Relaxed structures from a DFT study of the gas-phase reaction HfCpCl3 + Si(OH)(OSiH3)3 → Hf(OSi(OSiH3)3)CpCl2 + HCl; second reactant: a molecular model of a lone silanol, surface modeled: silica

They can include metastable forms and fragments. Learned potentials proposed many of the starting structures.

The reactants' complex (5 C, 3 Cl, 15 H, 1 Hf, 4 O and 4 Si atoms, singlet), relaxed in ωB97X-D3(BJ):
32
pbc="F F F"
Hf -0.559 2.055 0.41
C -2.003 1.072 -1.357
H -1.855 0.02 -1.597
C -2.873 1.583 -0.359
H -3.512 0.99 0.294
C -2.726 2.992 -0.329
H -3.234 3.674 0.35
C -1.761 3.353 -1.305
H -1.394 4.36 -1.501
C -1.32 2.166 -1.943
H -0.556 2.107 -2.719
Cl -1.008 0.23 1.942
Cl -0.81 3.644 2.149
Cl 1.475 3.162 -0.353
O 0.826 0.397 -0.381
H 1.573 0.876 -0.777
Si 1.012 -1.258 -0.191
O 2.068 -1.664 -1.346
Si 3.333 -2.722 -1.431
H 3.759 -2.793 -2.848
H 2.901 -4.061 -0.959
H 4.451 -2.232 -0.587
O -0.412 -1.945 -0.453
Si -1.657 -2.662 0.364
H -1.929 -3.95 -0.321
H -2.856 -1.799 0.269
H -1.286 -2.914 1.774
O 1.63 -1.61 1.248
Si 2.065 -0.91 2.683
H 1.11 -1.292 3.743
H 3.415 -1.432 3.012
H 2.134 0.562 2.517
